Relaxed point defects in AlSi23NC23 (Pm)

Each is one defect in a periodic cell, named by the atoms that it adds and removes. Nearby atoms may have rearranged, and its site needn't be the most stable one. Unless it was free, the lattice is the bulk crystal's, which may come from another functional.

Al in place of one N atom (Al3C46NSi46, charge -4), loosely relaxed in r2SCAN:
96
Lattice="10.6646 0 -0.0004 5.3323 -9.2385 -0.0002 -5.3319 0 -10.08" pbc="T T T"
Si 0.006 -6.176 -10.065
Si 7.996 -4.619 -10.079
Si 5.341 -3.066 -10.062
Al -5.129 -0.002 -10.011
Al 9.02 -9.232 -8.537
C 7.66 -7.782 -8.277
C 2.337 -1.45 -8.268
C 2.705 -7.684 -8.218
C 5.312 -6.159 -8.192
C 0.069 -6.092 -8.194
C 8.019 -4.655 -8.193
C 2.688 -4.584 -8.192
C -0.017 -3.078 -8.194
C 5.406 -3.149 -8.191
C -2.622 -1.562 -8.214
N -0.181 0 -8.101
Si 1.6 -9.237 -7.578
Si 4.389 -7.672 -7.568
Si 1.81 -6.156 -7.569
Si 7.093 -6.193 -7.589
Si -0.873 -4.644 -7.582
Si 4.46 -4.599 -7.579
Si 7.146 -3.085 -7.567
Si 1.762 -3.046 -7.586
Si -0.938 -1.568 -7.564
Si 10.405 -7.824 -7.48
Si 5.065 -1.426 -7.484
Si 1.511 -0.001 -7.545
C 4.454 -7.699 -5.673
C 1.797 -6.156 -5.662
C 7.109 -6.156 -5.687
C 4.447 -4.622 -5.679
C 9.781 -4.619 -5.683
C 1.778 -3.084 -5.687
C 7.128 -3.084 -5.662
C -0.877 -1.544 -5.67
C 1.738 0.001 -5.678
C 9.814 -7.674 -5.635
C 4.478 -1.567 -5.637
C 7.169 -0.002 -5.611
Si 8.03 -7.691 -5.099
Si 5.337 -6.155 -5.058
Si 2.674 -4.616 -5.053
Si 8.008 -4.624 -5.054
Si 0.004 -3.087 -5.056
Si 2.695 -1.545 -5.099
Si 2.677 -7.71 -5.028
Si 10.671 -6.152 -5.042
Si 5.34 -3.087 -5.042
Si 8.013 -1.533 -5.027
Si -0.014 -0.001 -5.01
Si 5.367 -0.001 -5.043
C 8 -7.697 -3.203
C 5.323 -6.155 -3.174
C 10.669 -6.134 -3.168
C 2.667 -4.614 -3.16
C 7.996 -4.625 -3.16
C 5.338 -3.102 -3.165
C 10.656 -3.087 -3.173
C 2.668 -1.539 -3.203
C 13.335 -7.691 -3.133
C 8.005 -1.55 -3.133
C -0.011 -0.001 -3.126
C 5.329 -0.002 -3.149
Si 8.867 -9.237 -2.533
Si 6.237 -7.678 -2.523
Si 11.534 -7.683 -2.532
Si 3.555 -6.156 -2.511
Si 8.89 -6.163 -2.535
Si 6.222 -4.624 -2.511
Si 11.556 -4.611 -2.509
Si 3.555 -3.073 -2.534
Si 8.889 -3.085 -2.512
Si 0.907 -1.563 -2.521
Si 6.204 -1.553 -2.529
Si 8.875 0 -2.46
C 6.278 -7.586 -0.695
C 11.501 -7.618 -0.694
C 0.946 -1.655 -0.693
C 6.172 -1.619 -0.69
C 3.442 -0.002 -0.671
C 14.107 -9.237 -0.571
C 3.55 -6.162 -0.614
C 8.889 -6.138 -0.645
C 6.216 -4.623 -0.623
C 11.549 -4.615 -0.621
C 3.559 -3.1 -0.646
C 8.883 -3.078 -0.611
Si 13.2 -7.652 -0.054
Si 7.874 -1.586 -0.052
Si 7.992 -7.686 -0.016
Si 10.642 -6.142 -0.01
Si 7.995 -4.621 0
Si 5.312 -3.1 -0.01
Si 2.66 -1.556 -0.014
Al 5.274 0.001 -0.027

Al in place of one N atom (Al3C46NSi46, charge +1, atomic moments summing to 0.5 μB), loosely relaxed in r2SCAN:
96
Lattice="10.6646 0 -0.0004 5.3323 -9.2385 -0.0002 -5.3319 0 -10.08" pbc="T T T"
Si -2.662 -4.613 -10.077
Si 2.668 -4.619 -10.077
Si 5.325 -3.115 -10.058
Si 2.63 -1.569 -10.069
Si -2.646 -1.536 -10.077
Al 5.275 -0.136 -8.797
C 2.75 -7.663 -8.186
C 7.941 -7.699 -8.18
C 5.345 -6.204 -8.184
C 0.011 -6.09 -8.189
C 2.664 -4.624 -8.184
C 7.997 -4.62 -8.183
C 5.332 -3.188 -8.173
C -0.022 -3.063 -8.182
C 2.54 -1.585 -8.17
C -2.615 -1.549 -8.175
N -0.002 -0.004 -8.076
Si 1.79 -6.152 -7.553
Si -0.903 -4.586 -7.553
Si 1.924 -9.196 -7.538
Si 4.478 -7.694 -7.526
Si 9.727 -7.555 -7.544
Si 7.099 -6.141 -7.547
Si 4.438 -4.677 -7.55
Si 1.731 -3.116 -7.543
Si 7.105 -3.09 -7.548
Si 4.321 -1.723 -7.533
Si -0.868 -1.548 -7.519
Si 1.769 -0.017 -7.522
C 12.447 -9.235 -5.661
C 9.78 -7.693 -5.675
C 1.778 -6.161 -5.662
C 7.11 -6.153 -5.658
C 4.436 -4.63 -5.663
C 9.77 -4.617 -5.66
C 7.106 -3.081 -5.659
C 4.454 -7.708 -5.637
C 1.768 -3.093 -5.65
C 4.427 -1.565 -5.65
C -0.88 -1.532 -5.631
C 1.77 -0.003 -5.635
Si 5.324 -0.011 -5.06
Si 5.337 -9.237 -4.994
Si 2.661 -7.69 -5.035
Si 8.009 -7.689 -5.048
Si 10.67 -6.152 -5.038
Si 5.335 -6.144 -5.041
Si 2.667 -4.626 -5.029
Si 7.999 -4.614 -5.029
Si 0 -3.093 -5.029
Si 5.327 -3.092 -5.033
Si 2.664 -1.56 -5.029
Si 7.989 -1.548 -5.038
C 10.66 -9.237 -3.158
C 8.035 -7.681 -3.175
C 13.317 -7.681 -3.156
C 10.669 -6.152 -3.16
C 5.327 -6.12 -3.166
C 5.33 -3.081 -3.155
C 7.982 -1.554 -3.156
C 5.338 -9.228 -3.057
C 2.668 -4.622 -3.143
C 8 -4.611 -3.143
C 10.659 -3.102 -3.144
C 2.68 -1.551 -3.15
Si 6.309 -7.548 -2.559
Si 8.886 -9.235 -2.504
Si 11.537 -7.686 -2.505
Si 3.557 -6.149 -2.504
Si 8.912 -6.137 -2.513
Si 6.227 -4.589 -2.505
Si 11.562 -4.637 -2.503
Si 3.57 -3.091 -2.508
Si 8.884 -3.081 -2.497
Si 0.948 -1.649 -2.529
Si 6.201 -1.548 -2.503
Si 8.759 0 -2.541
Al 5.358 -9.182 -1.046
C 6.284 -7.563 -0.655
C 8.805 -9.231 -0.637
C 11.582 -7.627 -0.641
C 3.57 -6.152 -0.612
C 8.912 -6.14 -0.623
C 6.227 -4.599 -0.616
C 11.564 -4.617 -0.617
C 3.563 -3.08 -0.618
C 8.898 -3.079 -0.606
C 0.906 -1.598 -0.569
C 6.242 -1.601 -0.641
C 8.818 0 -0.585
Al 10.662 -9.233 -0.012
Si 8.025 -7.679 -0.013
Si 13.306 -7.672 -0.002
Si 10.681 -6.156 -0.006
Si 5.339 -6.116 -0.002
Si 5.338 -3.073 -0.004

Al in place of one N atom (Al3C46NSi46, charge -1, atomic moments summing to 0.4 μB), loosely relaxed in r2SCAN:
96
Lattice="10.6646 0 -0.0004 5.3323 -9.2385 -0.0002 -5.3319 0 -10.08" pbc="T T T"
Si 0.008 -6.134 -10.078
Si 5.34 -3.104 -10.078
Al 10.663 -9.237 -8.489
C 2.767 -7.664 -8.185
C 7.886 -7.662 -8.184
C 5.334 -6.18 -8.188
C 0.001 -6.065 -8.188
C 2.664 -4.625 -8.188
C 7.997 -4.613 -8.189
C 5.335 -3.175 -8.186
C 0.004 -3.058 -8.189
C -2.561 -1.577 -8.185
C 2.556 -1.573 -8.185
N 5.338 -9.238 -8.083
Si 1.78 -6.164 -7.561
Si 7.078 -6.128 -7.56
Si 4.437 -4.665 -7.563
Si -0.895 -4.576 -7.564
Si 1.747 -3.109 -7.559
Si 7.114 -3.077 -7.562
Si 4.48 -7.684 -7.535
Si 9.668 -7.533 -7.529
Si 4.338 -1.709 -7.528
Si -0.849 -1.556 -7.534
Si -3.361 -0.003 -7.522
Si 1.778 0 -7.532
C 1.773 -6.162 -5.668
C 7.103 -6.148 -5.662
C 4.436 -4.629 -5.67
C 9.768 -4.611 -5.67
C 1.771 -3.092 -5.662
C 7.107 -3.077 -5.668
C 4.461 -7.708 -5.646
C 9.76 -7.668 -5.64
C 4.427 -1.572 -5.639
C -0.871 -1.532 -5.645
C 1.772 0 -5.643
C 7.146 -0.001 -5.63
Si 5.332 0 -5.075
Si 2.669 -7.691 -5.035
Si 8.003 -7.682 -5.034
Si 5.332 -6.147 -5.039
Si 10.658 -6.148 -5.034
Si 2.664 -4.626 -5.037
Si 7.997 -4.613 -5.037
Si 0 -3.092 -5.039
Si 5.328 -3.091 -5.034
Si 2.67 -1.556 -5.034
Si 8.002 -1.548 -5.035
Si 0.007 0 -4.983
C 8.014 -7.69 -3.169
C 13.321 -7.672 -3.169
C 5.323 -6.134 -3.167
C 10.665 -6.149 -3.157
C 5.334 -3.088 -3.157
C 10.655 -3.104 -3.168
C 7.99 -1.565 -3.169
C 2.681 -1.548 -3.169
C 5.331 0 -3.159
C 2.666 -4.619 -3.148
C 7.997 -4.618 -3.148
C 5.331 -9.238 -3.049
Si 14.108 -9.237 -2.542
Si 11.544 -7.686 -2.508
Si 6.273 -7.602 -2.535
Si 3.555 -6.154 -2.508
Si 8.899 -6.151 -2.514
Si 6.225 -4.606 -2.506
Si 11.557 -4.629 -2.506
Si 3.567 -3.085 -2.513
Si 8.888 -3.082 -2.509
Si 0.941 -1.636 -2.533
Si 6.212 -1.55 -2.508
Si 3.549 0.001 -2.511
Al 5.33 -9.237 -0.754
C 14.059 -9.237 -0.686
C 6.288 -7.554 -0.681
C 0.954 -1.682 -0.679
C 11.567 -7.624 -0.644
C 3.567 -6.155 -0.616
C 8.906 -6.145 -0.625
C 6.228 -4.609 -0.619
C 11.56 -4.627 -0.619
C 3.575 -3.092 -0.624
C 8.9 -3.082 -0.615
C 6.235 -1.612 -0.644
C 3.471 0 -0.641
Si 8.007 -7.689 -0.012
Si 13.298 -7.685 -0.012
Si 10.674 -6.156 -0.008
Si 2.668 -4.618 -0.002
Si 8.001 -4.621 -0.002
Si 5.342 -3.082 -0.009
Si 7.967 -1.552 -0.012
Si 2.675 -1.55 -0.011
Al 5.327 0.001 -0.02

Al in place of one N atom (Al3C46NSi46, charge -3, atomic moments summing to 0.4 μB), loosely relaxed in r2SCAN:
96
Lattice="10.6646 0 -0.0004 5.3323 -9.2385 -0.0002 -5.3319 0 -10.08" pbc="T T T"
Si 0.009 -6.172 -10.071
Si 5.34 -3.068 -10.069
Al 0.219 -9.234 -10.049
Al 9.027 -9.234 -8.59
C 7.699 -7.779 -8.282
C 2.372 -1.458 -8.277
C 2.693 -7.682 -8.213
C 5.31 -6.166 -8.192
C 0.06 -6.105 -8.189
C 8.019 -4.66 -8.196
C 2.687 -4.58 -8.195
C -0.017 -3.073 -8.194
C 5.393 -3.133 -8.185
C -2.634 -1.564 -8.21
N -0.165 -0.001 -8.098
Si 4.384 -7.677 -7.558
Si 7.097 -6.195 -7.587
Si 1.817 -6.145 -7.571
Si -0.875 -4.641 -7.574
Si 4.457 -4.601 -7.572
Si 7.151 -3.098 -7.57
Si 1.767 -3.046 -7.584
Si -0.943 -1.566 -7.555
Si -3.736 -0.002 -7.591
Si 10.354 -7.821 -7.459
Si 5.011 -1.425 -7.452
Si 1.534 -0.002 -7.544
C 4.454 -7.7 -5.67
C 1.795 -6.156 -5.665
C 7.113 -6.16 -5.688
C 4.449 -4.623 -5.677
C 9.782 -4.617 -5.679
C 1.781 -3.082 -5.687
C 7.127 -3.086 -5.665
C -0.879 -1.543 -5.668
C 1.746 -0.001 -5.678
C 9.815 -7.672 -5.619
C 4.481 -1.569 -5.616
C 7.162 -0.002 -5.617
Si 8.031 -7.692 -5.089
Si 5.339 -6.156 -5.056
Si 2.676 -4.616 -5.05
Si 8.008 -4.625 -5.051
Si 0.005 -3.085 -5.055
Si 2.696 -1.547 -5.087
Si 2.676 -7.71 -5.03
Si 10.672 -6.146 -5.033
Si 5.344 -3.094 -5.031
Si 8.01 -1.532 -5.028
Si -0.012 -0.001 -5.011
Si 5.367 0 -5.024
C 8.001 -7.7 -3.198
C 5.326 -6.154 -3.175
C 10.67 -6.133 -3.162
C 2.666 -4.613 -3.158
C 7.996 -4.627 -3.158
C 5.339 -3.103 -3.16
C 10.657 -3.087 -3.175
C 2.667 -1.541 -3.197
C 13.333 -7.689 -3.137
C 8.003 -1.549 -3.136
C -0.009 -0.001 -3.129
C 5.329 0 -3.138
Si 6.237 -7.677 -2.529
Si 11.535 -7.682 -2.531
Si 3.558 -6.154 -2.518
Si 8.89 -6.165 -2.534
Si 6.222 -4.626 -2.511
Si 11.554 -4.609 -2.509
Si 3.558 -3.073 -2.532
Si 8.89 -3.085 -2.519
Si 0.904 -1.564 -2.525
Si 6.203 -1.553 -2.53
Si 3.534 -0.001 -2.526
Si 8.876 0.001 -2.473
C 6.278 -7.579 -0.701
C 11.502 -7.616 -0.691
C 0.942 -1.658 -0.695
C 6.171 -1.619 -0.689
C 3.44 -0.001 -0.662
C 14.105 -9.237 -0.586
C 3.552 -6.158 -0.619
C 8.89 -6.139 -0.643
C 6.215 -4.622 -0.621
C 11.547 -4.614 -0.619
C 3.559 -3.099 -0.641
C 8.884 -3.081 -0.618
Si 13.203 -7.645 -0.07
Si 7.873 -1.592 -0.07
Si 7.988 -7.683 -0.019
Si 10.644 -6.141 -0.013
Si 7.994 -4.622 -0.005
Si 13.325 -4.619 -0.004
Si 5.314 -3.099 -0.014
Si 2.655 -1.558 -0.016
Al 5.278 0.001 -0.033

Al in place of one C atom (Al3C45N2Si46, charge -1), loosely relaxed in r2SCAN:
96
Lattice="10.6646 0 -0.0004 5.3323 -9.2385 -0.0002 -5.3319 0 -10.08" pbc="T T T"
C 2.744 -7.777 -8.208
C 7.913 -7.766 -8.202
Al 0.014 -6.159 -8.234
C 5.341 -6.183 -8.199
C 2.748 -4.573 -8.205
C 7.915 -4.575 -8.205
C 5.335 -3.058 -8.205
C 0.007 -2.97 -8.204
C -2.671 -1.518 -8.197
C 2.66 -1.531 -8.195
N 5.329 -0.121 -8.093
N 0.002 -0.004 -8.103
Si 4.47 -7.718 -7.555
Si 7.12 -6.162 -7.565
Si 4.483 -4.604 -7.576
Si 1.778 -3.088 -7.563
Si 7.082 -3.056 -7.571
Si -0.899 -1.509 -7.552
Si 9.662 -7.918 -7.477
Si 2.043 -6.167 -7.478
Si -1.016 -4.402 -7.481
Si 4.427 -1.593 -7.547
Si -3.56 -0.007 -7.542
Si 1.745 -0.029 -7.548
C 4.456 -7.713 -5.676
C 7.123 -6.161 -5.673
C 4.456 -4.617 -5.682
C 1.772 -3.087 -5.671
C 7.103 -3.075 -5.675
C -0.895 -1.531 -5.674
C 4.436 -1.548 -5.671
C 1.761 -0.013 -5.669
C 7.095 0.001 -5.667
C 9.753 -7.759 -5.61
C 1.841 -6.162 -5.601
C 9.753 -4.571 -5.606
Si 5.341 -6.158 -5.057
Si 10.671 -6.159 -5.081
Si 2.681 -7.71 -5.021
Si 7.992 -7.711 -5.027
Si 2.685 -4.61 -5.027
Si 7.996 -4.609 -5.027
Si -0.002 -3.066 -5.017
Si 5.332 -3.08 -5.047
Si 2.659 -1.55 -5.037
Si 7.993 -1.543 -5.04
Si -0.005 -0.009 -5.023
Si 5.326 -0.021 -4.996
C 8.005 -7.7 -3.174
C 13.334 -7.722 -3.167
C 5.33 -6.157 -3.179
C 10.668 -6.157 -3.179
C 2.667 -4.597 -3.162
C 8.002 -4.619 -3.164
C 5.326 -3.07 -3.18
C 2.667 -1.54 -3.163
C 8.001 -1.546 -3.164
C -0.005 -0.013 -3.156
C 10.67 -3.069 -3.149
C 5.339 -0.012 -3.126
Si 6.24 -7.714 -2.556
Si 3.525 -6.16 -2.569
Si 6.234 -4.592 -2.565
Si 11.558 -7.689 -2.514
Si 8.892 -6.16 -2.534
Si 11.553 -4.616 -2.527
Si 3.561 -3.073 -2.52
Si 8.894 -3.079 -2.522
Si 6.232 -1.551 -2.502
Si 0.898 -1.546 -2.497
Si 3.547 -0.001 -2.51
Si 8.881 -0.007 -2.504
C 6.276 -7.668 -0.727
C 3.512 -6.154 -0.713
C 6.254 -4.569 -0.713
C 11.575 -7.626 -0.649
C 8.9 -6.155 -0.634
C 11.552 -4.616 -0.634
C 3.571 -3.082 -0.626
C 8.905 -3.081 -0.632
C 0.919 -1.606 -0.637
C 6.255 -1.608 -0.643
C 3.481 -0.006 -0.649
C 8.812 -0.003 -0.639
Si 5.341 -6.145 -0.306
Al 5.332 -9.227 -0.022
Si 7.989 -7.702 -0.045
Si 13.317 -7.699 -0.04
Si 10.677 -6.155 -0.027
Si 2.666 -4.62 -0.025
Si 8.004 -4.618 -0.027
Si 5.348 -3.082 -0.028
Si 10.677 -3.08 -0.027
Si 2.656 -1.538 -0.031
Si 7.989 -1.546 -0.03
Al 5.332 -0.001 -0.037

Si in place of one N atom (Al2C46NSi47, charge +1), loosely relaxed in r2SCAN:
96
Lattice="10.6646 0 -0.0004 5.3323 -9.2385 -0.0002 -5.3319 0 -10.08" pbc="T T T"
Si 5.33 -3.122 -10.079
Si 5.322 -0.003 -8.442
C 2.759 -7.67 -8.188
C 7.898 -7.668 -8.185
C 5.334 -6.183 -8.189
C 0 -6.075 -8.189
C 2.664 -4.625 -8.189
C 7.996 -4.614 -8.189
C 5.332 -3.166 -8.19
C 0.002 -3.057 -8.19
C -2.571 -1.569 -8.187
C 2.567 -1.57 -8.185
N 0.006 0 -8.083
Si 9.655 -7.509 -7.557
Si 1.784 -6.157 -7.555
Si 7.076 -6.125 -7.552
Si 4.434 -4.67 -7.557
Si -0.898 -4.57 -7.557
Si 1.743 -3.114 -7.552
Si 7.116 -3.082 -7.556
Si 4.323 -1.733 -7.552
Si -3.34 -0.002 -7.555
Si 4.485 -7.686 -7.528
Si -0.845 -1.554 -7.527
Si 1.769 -0.001 -7.526
C 9.767 -7.685 -5.676
C 1.777 -6.161 -5.666
C 7.105 -6.148 -5.66
C 4.437 -4.629 -5.667
C 9.77 -4.611 -5.666
C 1.773 -3.091 -5.659
C 7.109 -3.079 -5.667
C 4.434 -1.557 -5.67
C 7.122 -0.001 -5.669
C 4.458 -7.708 -5.639
C -0.874 -1.532 -5.638
C 1.77 -0.001 -5.639
Si 5.328 -0.001 -5.07
Si 2.665 -7.69 -5.04
Si 7.997 -7.685 -5.039
Si 5.335 -6.146 -5.033
Si 10.666 -6.148 -5.043
Si 2.667 -4.626 -5.033
Si 7.999 -4.613 -5.033
Si 0.004 -3.091 -5.032
Si 5.333 -3.092 -5.041
Si 2.664 -1.555 -5.037
Si 7.997 -1.55 -5.04
Si 0.005 0 -4.986
C 8.016 -7.686 -3.164
C 13.32 -7.685 -3.162
C 10.663 -6.154 -3.167
C 5.329 -6.136 -3.155
C 5.331 -3.083 -3.165
C 10.661 -3.1 -3.152
C 2.681 -1.55 -3.163
C 7.987 -1.552 -3.161
C 5.327 0.001 -3.168
C 2.667 -4.624 -3.149
C 7.999 -4.613 -3.149
C 5.336 -9.236 -3.037
Si 8.884 -9.237 -2.513
Si 14.121 -9.237 -2.541
Si 11.537 -7.688 -2.514
Si 6.275 -7.603 -2.535
Si 3.555 -6.154 -2.509
Si 8.902 -6.144 -2.518
Si 6.227 -4.6 -2.511
Si 11.559 -4.636 -2.512
Si 3.569 -3.092 -2.518
Si 8.886 -3.082 -2.508
Si 0.941 -1.629 -2.532
Si 6.205 -1.548 -2.514
Al 5.338 -9.232 -0.82
C 6.235 -1.609 -0.651
C 6.279 -7.57 -0.625
C 11.567 -7.628 -0.649
C 3.565 -6.156 -0.615
C 8.906 -6.142 -0.629
C 6.229 -4.606 -0.622
C 11.561 -4.629 -0.626
C 3.573 -3.094 -0.628
C 8.897 -3.081 -0.615
C 0.942 -1.66 -0.617
C 3.47 0 -0.644
C 8.759 -0.001 -0.618
Si 8.029 -7.684 -0.013
Si 13.287 -7.67 -0.009
Si 10.673 -6.157 -0.013
Si 5.332 -6.115 0
Si 2.667 -4.618 -0.005
Si 8 -4.621 -0.005
Si 5.341 -3.081 -0.014
Si 2.696 -1.554 -0.011
Si 7.956 -1.568 -0.009
Al 5.327 0 -0.022

Si in place of one N atom (Al2C46NSi47, charge +3), loosely relaxed in r2SCAN:
96
Lattice="10.6646 0 -0.0004 5.3323 -9.2385 -0.0002 -5.3319 0 -10.08" pbc="T T T"
Si 7.984 -7.653 -10.075
Si 2.619 -1.597 -10.055
Si -2.64 -1.525 -10.075
Si 5.312 -3.139 -10.049
Si 5.116 -0.265 -8.915
C 2.705 -7.68 -8.203
C 7.97 -7.73 -8.181
C 5.34 -6.231 -8.188
C 0.015 -6.116 -8.204
C 2.655 -4.634 -8.184
C 7.992 -4.629 -8.183
C 5.324 -3.206 -8.168
C -0.045 -3.065 -8.182
C 2.532 -1.603 -8.161
C -2.666 -1.545 -8.178
N -0.01 -0.013 -8.077
Si 1.941 -9.198 -7.53
Si 4.466 -7.713 -7.523
Si 9.726 -7.525 -7.539
Si 1.787 -6.152 -7.545
Si 7.102 -6.141 -7.532
Si 4.429 -4.695 -7.54
Si -0.914 -4.592 -7.544
Si 1.716 -3.131 -7.528
Si 7.093 -3.108 -7.534
Si 4.297 -1.778 -7.531
Si -0.878 -1.543 -7.503
Si 1.76 -0.034 -7.512
C 12.433 -9.234 -5.679
C 9.793 -7.698 -5.699
C 1.784 -6.16 -5.657
C 7.111 -6.156 -5.658
C 4.434 -4.627 -5.665
C 9.773 -4.621 -5.655
C 7.107 -3.085 -5.651
C 4.43 -1.555 -5.67
C 4.448 -7.71 -5.64
C 1.765 -3.096 -5.642
C -0.884 -1.53 -5.625
C 1.769 -0.005 -5.637
Si 8.01 -7.693 -5.058
Si 5.319 -0.012 -5.05
Si 5.338 -9.232 -5.002
Si 2.663 -7.685 -5.03
Si 5.329 -6.139 -5.046
Si 10.682 -6.148 -5.033
Si 2.67 -4.625 -5.019
Si 8.001 -4.62 -5.02
Si 0 -3.094 -5.02
Si 5.329 -3.094 -5.03
Si 2.655 -1.559 -5.028
Si 7.988 -1.555 -5.033
C 10.663 -9.232 -3.161
C 8.056 -7.675 -3.196
C 10.679 -6.151 -3.16
C 5.325 -6.103 -3.182
C 5.33 -3.065 -3.156
C 5.354 -9.213 -3.06
C 13.332 -7.693 -3.138
C 2.673 -4.618 -3.139
C 8.002 -4.61 -3.14
C 10.656 -3.096 -3.128
C 2.675 -1.546 -3.14
C 7.99 -1.545 -3.139
Si 6.335 -7.504 -2.594
Si 0.932 -1.626 -2.553
Si 8.811 -0.004 -2.562
Si 8.889 -9.229 -2.51
Si 11.545 -7.686 -2.506
Si 3.564 -6.142 -2.507
Si 8.923 -6.133 -2.517
Si 6.226 -4.577 -2.51
Si 11.571 -4.633 -2.504
Si 3.57 -3.087 -2.508
Si 8.882 -3.086 -2.489
Si 6.203 -1.538 -2.502
Al 5.43 -9.105 -1.054
C 6.324 -7.494 -0.718
C 8.803 -9.226 -0.642
C 11.6 -7.634 -0.642
C 3.578 -6.147 -0.613
C 8.929 -6.137 -0.625
C 6.223 -4.578 -0.619
C 11.572 -4.612 -0.617
C 3.555 -3.069 -0.617
C 8.895 -3.085 -0.599
C 6.246 -1.585 -0.641
C 0.876 -1.568 -0.483
C 8.892 -0.01 -0.456
Al 10.661 -9.227 -0.017
Si 8.029 -7.666 -0.039
Si 10.692 -6.159 -0.012
Si 5.349 -6.1 -0.027
Si 2.673 -4.609 0.001
Si 7.996 -4.625 -0.001
Si 5.335 -3.06 -0.009

Si in place of one N atom (Al2C46NSi47, charge +5), loosely relaxed in r2SCAN:
96
Lattice="10.6646 0 -0.0004 5.3323 -9.2385 -0.0002 -5.3319 0 -10.08" pbc="T T T"
Si 3.756 0.001 -8.823
C 7.987 -7.764 -8.218
C 2.673 -7.697 -8.202
C 5.343 -6.204 -8.204
C 0.017 -6.129 -8.204
C 2.673 -4.62 -8.202
C 8.007 -4.619 -8.202
C 5.353 -3.113 -8.213
C 0.003 -3.038 -8.202
C -2.662 -1.543 -8.203
C 2.659 -1.473 -8.219
N -0.021 -0.001 -8.089
Si 4.452 -7.69 -7.512
Si 1.79 -6.149 -7.535
Si 7.085 -6.099 -7.538
Si 4.439 -4.658 -7.547
Si -0.895 -4.577 -7.546
Si 1.751 -3.14 -7.537
Si 7.123 -3.092 -7.539
Si -0.881 -1.55 -7.511
Si -3.272 -0.001 -7.455
Si 9.722 -7.436 -7.415
Si 4.393 -1.806 -7.417
Si 1.649 0 -7.443
C 1.781 -6.154 -5.657
C 7.117 -6.165 -5.677
C 4.446 -4.621 -5.674
C 9.779 -4.619 -5.673
C 1.784 -3.075 -5.678
C 7.113 -3.087 -5.659
C 7.111 -0.001 -5.655
C 4.448 -7.709 -5.64
C 9.777 -7.696 -5.64
C -0.884 -1.531 -5.639
C 4.445 -1.546 -5.641
C 1.756 -0.001 -5.618
Si 2.669 -7.67 -5.017
Si 7.984 -7.687 -5.012
Si 5.335 -6.148 -5.038
Si 10.686 -6.125 -5.01
Si 2.677 -4.617 -5.028
Si 8.01 -4.623 -5.028
Si 0.003 -3.091 -5.037
Si 5.355 -3.115 -5.009
Si 2.652 -1.553 -5.013
Si 8.001 -1.57 -5.018
Si -0.017 0 -4.966
Si 5.337 -0.001 -5.019
C 8.015 -7.689 -3.165
C 10.664 -6.157 -3.155
C 5.332 -6.135 -3.172
C 2.666 -4.614 -3.154
C 7.998 -4.625 -3.154
C 5.332 -3.083 -3.154
C 10.663 -3.104 -3.172
C 2.683 -1.549 -3.166
C 5.325 -0.001 -3.156
C 13.328 -7.695 -3.133
C 7.994 -1.544 -3.134
C 0.013 0 -3.038
Si 8.85 0 -2.574
Si 11.53 -7.689 -2.528
Si 6.268 -7.603 -2.543
Si 8.898 -6.151 -2.52
Si 3.566 -6.134 -2.538
Si 6.227 -4.607 -2.517
Si 11.56 -4.632 -2.519
Si 3.565 -3.087 -2.52
Si 8.897 -3.104 -2.539
Si 0.935 -1.635 -2.543
Si 6.198 -1.549 -2.527
Si 3.54 0 -2.513
C 6.274 -7.557 -0.658
C 11.533 -7.633 -0.659
C 0.941 -1.682 -0.662
C 6.201 -1.608 -0.659
Al 0.123 -0.001 -0.688
C 8.896 -6.155 -0.626
C 3.568 -6.129 -0.636
C 6.218 -4.609 -0.62
C 11.552 -4.632 -0.624
C 3.564 -3.084 -0.627
C 8.9 -3.111 -0.637
C 3.456 -0.001 -0.647
C 8.788 0 -0.558
Si 13.23 -7.568 -0.141
Si 7.898 -1.673 -0.141
Si 8.004 -7.692 -0.043
Si 5.337 -6.128 -0.032
Si 10.654 -6.147 -0.035
Si 2.656 -4.596 -0.025
Si 7.988 -4.646 -0.025
Si 5.32 -3.094 -0.034
Si 10.67 -3.114 -0.036
Si 2.67 -1.548 -0.045
Al 5.298 -0.001 -0.04
